Relaxed structures: Fm-3m SrF2(111) on R-3m Ge4As2Te7(0001)

1 cell of SrF2(111) on 1 of Ge4As2Te7(0001), with [1-10] along [1-210]; the film is strained by +1.5% and +1.5% in the plane and −1.2% along its normal. The learned potential PET-MAD placed the film on the substrate, for up to three pairs of terminations. DFT then relaxed up to 6 Å on each side of the interface, with the rest of the substrate held and the rest of the film rigid, and the same atoms of each slab alone.

The interface (2 As, 12 F, 4 Ge, 6 Sr and 7 Te atoms), relaxed in r2SCAN+rVV10:
31
Lattice="4.1423 0 0 -2.0711 3.5873 0 0 0 56" pbc="T T F"
Te 0.001 0.001 7.268
As 0.001 2.392 8.805
Te 2.075 1.198 10.641
Ge 0 0 12.305
Te 0 2.392 14.101
Ge 2.071 1.196 15.814
Te 0 0 17.574
Ge 0 2.392 19.335
Te 2.071 1.196 21.048
Ge 0 0 22.843
Te 0.014 2.385 24.534
As 2.063 1.199 26.378
Te -2.06 3.582 27.878
F 2.044 1.256 30.738
Sr -0.027 0.061 31.523
F -0.028 2.453 32.331
F -0.028 0.063 33.983
Sr -0.028 2.455 34.792
F 2.043 1.259 35.596
F -0.028 2.455 37.273
Sr 2.043 1.259 38.081
F -0.028 0.063 38.889
F 2.043 1.259 40.566
Sr -0.028 0.063 41.374
F -0.028 2.455 42.182
F -0.028 0.063 43.859
Sr -0.032 2.455 44.67
F 2.044 1.261 45.484
F -0.025 2.454 47.134
Sr 2.044 1.258 47.944
F -0.025 0.065 48.726

The strained slab of Fm-3m SrF2(111) alone (12 F and 6 Sr atoms), relaxed in r2SCAN+rVV10:
18
Lattice="4.1423 0 0 -2.0711 3.5873 0 0 0 32" pbc="T T F"
F 2.044 1.256 6.999
Sr -0.029 0.062 7.784
F -0.027 2.455 8.596
F -0.028 0.065 10.243
Sr -0.03 2.457 11.06
F 2.043 1.262 11.871
F -0.028 2.458 13.548
Sr 2.043 1.263 14.356
F -0.028 0.067 15.164
F 2.043 1.263 16.841
Sr -0.028 0.067 17.649
F -0.028 2.458 18.457
F -0.028 0.067 20.134
Sr -0.032 2.459 20.945
F 2.044 1.264 21.759
F -0.025 2.458 23.409
Sr 2.043 1.261 24.219
F -0.025 0.069 25.001
